Relaxed structures from a DFT study of AlEt3 adsorbed on bare θ-TaN(0001), ending in Ta

They can include metastable forms and reference structures, such as a clean host or a free molecule. Learned potentials proposed many of the starting structures, and made any amorphous part.

A slab (AlC6H15N36Ta48), relaxed in r2SCAN+rVV10 with the first 36 atoms held:
106
Lattice="10.1499 0 0 -5.0749 8.79 0 0 0 30" pbc="T T F"
Ta 0 0 5
Ta 5.075 0 5
Ta 2.537 1.465 5
Ta 7.612 1.465 5
Ta 0 2.93 5
Ta 5.075 2.93 5
Ta -2.537 4.395 5
Ta 2.537 4.395 5
Ta 0 5.86 5
Ta 5.075 5.86 5
Ta -2.537 7.325 5
Ta 2.537 7.325 5
N 3.383 0 6.44
N 8.458 0 6.44
N 0.846 1.465 6.44
N 5.921 1.465 6.44
N -1.692 2.93 6.44
N 3.383 2.93 6.44
N 0.846 4.395 6.44
N 5.921 4.395 6.44
N -1.692 5.86 6.44
N 3.383 5.86 6.44
N -4.229 7.325 6.44
N 0.846 7.325 6.44
Ta 0 0 7.88
Ta 5.075 0 7.88
Ta 2.537 1.465 7.88
Ta 7.612 1.465 7.88
Ta 0 2.93 7.88
Ta 5.075 2.93 7.88
Ta -2.537 4.395 7.88
Ta 2.537 4.395 7.88
Ta 0 5.86 7.88
Ta 5.075 5.86 7.88
Ta -2.537 7.325 7.88
Ta 2.537 7.325 7.88
N 8.457 0 9.321
N 0.843 1.467 9.322
N 5.922 1.465 9.319
N -1.691 2.933 9.327
N 3.381 2.931 9.319
N 0.841 4.394 9.327
N 5.924 4.395 9.322
N -1.69 5.856 9.327
N 3.382 5.858 9.321
N -4.228 7.324 9.32
N 0.844 7.321 9.322
N -1.693 8.787 9.319
Ta -0.002 0.002 10.763
Ta 2.535 1.466 10.76
Ta 7.616 1.469 10.769
Ta -0.002 2.932 10.782
Ta 5.077 2.931 10.76
Ta -2.535 4.394 10.782
Ta 2.531 4.397 10.77
Ta -0.002 5.856 10.781
Ta 5.078 5.86 10.763
Ta -2.536 7.319 10.769
Ta 2.535 7.322 10.763
Ta 0 8.787 10.759
N 0.85 1.452 12.18
N 5.923 1.462 12.165
N -1.694 2.933 12.209
N 3.382 2.932 12.164
N 0.841 4.391 12.209
N 5.909 4.396 12.179
N -1.688 5.856 12.208
N 3.388 5.857 12.172
N 0.852 7.333 12.178
N 5.917 7.329 12.171
N -1.695 8.788 12.164
N 3.378 8.784 12.172
Ta 5.08 0.032 13.625
Ta 2.562 1.439 13.627
Ta 7.577 1.45 13.643
Ta 5.043 2.923 13.626
Ta 2.569 4.368 13.645
Ta 5.046 5.863 13.634
Ta 2.554 7.344 13.632
Ta -2.537 7.361 13.644
Ta 5.083 8.759 13.632
Ta 0.014 2.882 13.71
Ta 7.568 4.409 13.709
Ta 0.031 5.893 13.705
H 1.014 6.438 15.445
H 0.044 1.773 15.451
H 6.598 4.909 15.474
Al -0.842 4.396 15.836
C -0.088 2.579 16.273
C 7.367 4.647 16.297
C 0.383 5.932 16.277
H 2.018 2.999 16.642
H -1.002 7.571 16.646
H 6.726 2.598 16.669
H -0.948 2.142 16.8
H 1.189 5.395 16.795
H -2.756 5.615 16.817
C 1.178 2.486 17.122
C -0.147 7.086 17.126
C 6.682 3.58 17.15
H 1.49 1.448 17.283
H 5.624 3.805 17.318
H 0.611 7.859 17.291
H 1.023 2.942 18.104
H 7.163 3.496 18.129
H -0.474 6.726 18.106

A slab (AlC6H15N36Ta48), relaxed in r2SCAN+rVV10 with the first 36 atoms held:
106
Lattice="10.1499 0 0 -5.0749 8.79 0 0 0 30" pbc="T T F"
Ta 0 0 5
Ta 5.075 0 5
Ta 2.537 1.465 5
Ta 7.612 1.465 5
Ta 0 2.93 5
Ta 5.075 2.93 5
Ta -2.537 4.395 5
Ta 2.537 4.395 5
Ta 0 5.86 5
Ta 5.075 5.86 5
Ta -2.537 7.325 5
Ta 2.537 7.325 5
N 3.383 0 6.44
N 8.458 0 6.44
N 0.846 1.465 6.44
N 5.921 1.465 6.44
N -1.692 2.93 6.44
N 3.383 2.93 6.44
N 0.846 4.395 6.44
N 5.921 4.395 6.44
N -1.692 5.86 6.44
N 3.383 5.86 6.44
N -4.229 7.325 6.44
N 0.846 7.325 6.44
Ta 0 0 7.88
Ta 5.075 0 7.88
Ta 2.537 1.465 7.88
Ta 7.612 1.465 7.88
Ta 0 2.93 7.88
Ta 5.075 2.93 7.88
Ta -2.537 4.395 7.88
Ta 2.537 4.395 7.88
Ta 0 5.86 7.88
Ta 5.075 5.86 7.88
Ta -2.537 7.325 7.88
Ta 2.537 7.325 7.88
N 3.383 0.001 9.322
N 8.456 0.002 9.324
N 0.844 1.467 9.324
N 5.925 1.464 9.325
N 3.382 2.929 9.32
N 8.46 2.925 9.328
N 0.842 4.39 9.324
N 5.921 4.394 9.319
N -1.692 5.858 9.32
N 3.381 5.86 9.321
N -4.23 7.325 9.319
N 0.845 7.325 9.32
Ta -0.002 0.003 10.768
Ta 5.079 0.001 10.767
Ta 2.536 1.469 10.77
Ta 7.614 1.464 10.785
Ta -0.002 2.926 10.784
Ta 5.077 2.93 10.766
Ta -2.536 4.392 10.768
Ta 2.533 4.391 10.765
Ta -0.001 5.859 10.764
Ta 5.074 5.859 10.76
Ta -2.537 7.325 10.761
Ta 2.534 7.327 10.766
N 3.387 0.005 12.174
N 0.853 1.459 12.187
N 5.917 1.464 12.188
N 3.388 2.932 12.181
N 8.461 2.92 12.214
N 0.845 4.395 12.185
N 5.911 4.397 12.167
N -1.691 5.868 12.168
N 3.374 5.856 12.168
N 0.839 7.321 12.179
N 5.919 7.323 12.166
N 3.383 8.778 12.184
Ta 5.033 0.006 13.638
Ta 2.563 1.449 13.649
Ta 5.064 2.939 13.638
Ta 2.55 4.432 13.633
Ta 7.604 4.403 13.615
Ta -0.007 5.874 13.631
Ta 5.078 5.855 13.636
Ta -2.543 7.324 13.639
Ta 2.539 7.288 13.635
Ta 5.103 8.735 13.633
Ta 7.598 1.436 13.739
Ta 0.03 2.943 13.734
H 1.263 2.751 15.321
H 7.074 0.29 15.361
Al 8.456 2.929 15.916
C 7.619 0.996 16.115
C 0.411 2.797 16.129
H 4.401 8.65 16.409
H 0.532 1.821 16.612
H 6.76 1.302 16.724
H 0.599 4.899 16.701
H 5.923 4.812 16.84
C 8.558 0.126 16.949
C 0.871 3.909 17.078
H 1.958 3.896 17.209
H 3.016 7.973 17.249
H 5.694 3.173 17.413
C 7.769 3.885 17.518
C 6.257 4.095 17.595
H -1.863 4.846 17.592
H 8.852 0.647 17.866
H 0.419 3.783 18.064
H 8.11 3.293 18.38
H 5.946 4.472 18.574

The free adsorbate (AlC6H15), relaxed in r2SCAN+rVV10:
22
AlC6H15
Al 0.001 0.001 -0.049
C -2.552 1.521 0.06
C -1.03 1.67 -0.058
H -3.072 2.482 0.019
H -2.958 0.9 -0.741
H -2.836 1.042 1
H -0.652 2.324 0.739
H -0.779 2.214 -0.98
C -0.047 -2.972 0.055
C -0.931 -1.726 -0.075
H 0.494 -2.982 1.004
H -0.62 -3.901 0.003
H 0.708 -3.014 -0.734
H -1.512 -1.777 -1.007
H -1.7 -1.725 0.709
C 2.597 1.449 0.063
C 1.963 0.058 -0.058
H 2.266 2.113 -0.739
H 2.323 1.935 1.003
H 3.69 1.418 0.025
H 2.338 -0.598 0.739
H 2.308 -0.431 -0.98

A slab (AlC6H15N36Ta48), relaxed in rev-vdW-DF2 with the first 36 atoms held:
106
Lattice="10.1844 0 0 -5.0922 8.8199 0 0 0 30.102" pbc="T T F"
Ta 0 0 5.017
Ta 5.092 0 5.017
Ta 2.546 1.47 5.017
Ta 7.638 1.47 5.017
Ta 0 2.94 5.017
Ta 5.092 2.94 5.017
Ta -2.546 4.41 5.017
Ta 2.546 4.41 5.017
Ta 0 5.88 5.017
Ta 5.092 5.88 5.017
Ta -2.546 7.35 5.017
Ta 2.546 7.35 5.017
N 3.394 0 6.462
N 8.487 0 6.462
N 0.849 1.47 6.462
N 5.941 1.47 6.462
N -1.698 2.94 6.462
N 3.395 2.94 6.462
N 0.849 4.41 6.462
N 5.941 4.41 6.462
N -1.698 5.88 6.462
N 3.394 5.88 6.462
N -4.243 7.35 6.462
N 0.849 7.35 6.462
Ta 0 0 7.907
Ta 5.092 0 7.907
Ta 2.546 1.47 7.907
Ta 7.638 1.47 7.907
Ta 0 2.94 7.907
Ta 5.092 2.94 7.907
Ta -2.546 4.41 7.907
Ta 2.546 4.41 7.907
Ta 0 5.88 7.907
Ta 5.092 5.88 7.907
Ta -2.546 7.35 7.907
Ta 2.546 7.35 7.907
N 3.394 0 9.354
N 8.485 0.004 9.354
N 0.846 1.473 9.355
N 5.944 1.47 9.355
N -1.698 2.939 9.361
N 3.394 2.939 9.351
N 0.845 4.406 9.354
N 5.945 4.408 9.354
N -1.699 5.876 9.355
N 3.394 5.88 9.352
N -4.243 7.349 9.351
N 0.848 7.35 9.351
Ta -0.002 0.004 10.802
Ta 5.095 0 10.801
Ta 2.544 1.473 10.801
Ta 7.639 1.472 10.818
Ta -0.004 2.939 10.818
Ta 5.096 2.94 10.802
Ta -2.545 4.407 10.818
Ta 2.543 4.407 10.798
Ta -0.002 5.877 10.802
Ta 5.095 5.88 10.798
Ta -2.547 7.347 10.801
Ta 2.544 7.353 10.798
N 0.852 1.469 12.226
N 5.937 1.467 12.226
N 3.397 2.939 12.211
N 0.851 4.41 12.222
N 5.937 4.412 12.223
N -1.699 5.882 12.225
N 3.394 5.878 12.201
N 0.847 7.347 12.212
N 5.938 7.352 12.21
N -1.699 8.818 12.207
N 3.394 8.815 12.222
N 8.486 2.939 12.267
Ta 2.564 1.448 13.683
Ta 5.054 2.941 13.67
Ta 2.56 4.43 13.673
Ta 0.016 5.906 13.668
Ta 5.063 5.885 13.674
Ta 2.559 7.323 13.673
Ta -2.537 7.371 13.682
Ta -0.029 8.818 13.682
Ta 5.109 8.787 13.669
Ta 7.623 1.434 13.75
Ta 0.038 2.944 13.752
Ta 7.615 4.441 13.751
H 7.029 0.534 15.561
H 1.103 2.872 15.577
H -3.058 5.389 15.577
Al 8.484 2.936 15.908
C 7.534 1.2 16.36
C 0.274 2.979 16.373
C 7.442 4.615 16.373
H 5.486 3.664 16.679
H 0.427 5.147 16.689
H 4.237 8.797 16.69
H 6.636 1.524 16.917
H 0.44 2.043 16.936
H -2.019 5.227 16.941
C 8.389 0.243 17.203
C 0.665 4.204 17.211
C 6.181 4.342 17.203
H 1.747 4.226 17.43
H 5.619 5.267 17.418
H 2.771 8.117 17.415
H 8.655 0.701 18.17
H 6.437 3.876 18.169
H 0.13 4.212 18.174

A slab (AlC6H15N36Ta48), relaxed in vdW-DF2 with the first 36 atoms held:
106
Lattice="10.427 0 0 -5.2135 9.03 0 0 0 30.819" pbc="T T F"
Ta 0 0 5.137
Ta 5.214 0 5.137
Ta 2.606 1.505 5.137
Ta 7.82 1.505 5.137
Ta 0 3.01 5.137
Ta 5.214 3.01 5.137
Ta -2.606 4.515 5.137
Ta 2.606 4.515 5.137
Ta 0 6.02 5.137
Ta 5.213 6.02 5.137
Ta -2.606 7.525 5.137
Ta 2.606 7.525 5.137
N 3.475 0 6.616
N 8.689 0 6.616
N 0.869 1.505 6.616
N 6.083 1.505 6.616
N -1.738 3.01 6.616
N 3.475 3.01 6.616
N 0.869 4.515 6.616
N 6.083 4.515 6.616
N -1.738 6.02 6.616
N 3.475 6.02 6.616
N -4.345 7.525 6.616
N 0.869 7.525 6.616
Ta 0 0 8.095
Ta 5.214 0 8.095
Ta 2.606 1.505 8.095
Ta 7.82 1.505 8.095
Ta 0 3.01 8.095
Ta 5.214 3.01 8.095
Ta -2.606 4.515 8.095
Ta 2.606 4.515 8.095
Ta 0 6.02 8.095
Ta 5.213 6.02 8.095
Ta -2.606 7.525 8.095
Ta 2.606 7.525 8.095
N 3.475 -0.001 9.575
N 8.687 0.003 9.577
N 0.866 1.507 9.577
N 6.086 1.505 9.577
N -1.738 3.009 9.586
N 3.475 3.009 9.572
N 0.865 4.511 9.577
N 6.086 4.513 9.577
N -1.74 6.015 9.577
N 3.475 6.019 9.574
N -4.344 7.524 9.572
N 0.868 7.525 9.573
Ta -0.003 0.005 11.06
Ta 5.216 0 11.059
Ta 2.605 1.508 11.059
Ta 7.821 1.507 11.08
Ta -0.004 3.009 11.08
Ta 5.219 3.01 11.06
Ta -2.605 4.511 11.08
Ta 2.604 4.512 11.056
Ta -0.003 6.016 11.059
Ta 5.217 6.02 11.056
Ta -2.608 7.522 11.058
Ta 2.605 7.527 11.056
N 0.871 1.505 12.509
N 6.081 1.501 12.509
N 3.481 3.009 12.49
N 0.871 4.512 12.506
N 6.082 4.517 12.508
N -1.741 6.02 12.508
N 3.475 6.018 12.483
N 0.865 7.519 12.491
N 6.078 7.529 12.49
N -1.739 9.028 12.487
N 3.472 9.027 12.507
N 8.688 3.008 12.563
Ta 2.624 1.482 14.013
Ta 5.169 3.011 13.999
Ta 2.62 4.534 14.005
Ta 5.185 6.023 14.006
Ta 0.02 6.051 13.998
Ta -2.598 7.545 14.011
Ta 2.618 7.498 14.005
Ta -0.029 9.027 14.011
Ta 5.233 8.99 13.999
Ta 7.803 1.47 14.091
Ta 0.039 3.012 14.092
Ta 7.798 4.547 14.092
H 7.231 0.638 16.105
H 1.035 2.922 16.117
H -3.067 5.443 16.122
Al 8.687 3.006 16.356
C 7.697 1.295 16.887
C 0.234 2.999 16.897
C 7.695 4.71 16.901
H 5.699 3.868 17.297
H 0.511 5.149 17.289
H 4.208 9.015 17.293
H 6.806 1.657 17.414
H 0.363 2.049 17.429
H -1.974 5.299 17.432
C 8.519 0.345 17.796
C 0.64 4.191 17.802
C 6.462 4.463 17.808
H 1.69 4.126 18.107
H 5.991 5.404 18.112
H 2.725 8.493 18.087
H 8.832 0.853 18.712
H 6.745 3.925 18.718
H 0.032 4.22 18.711
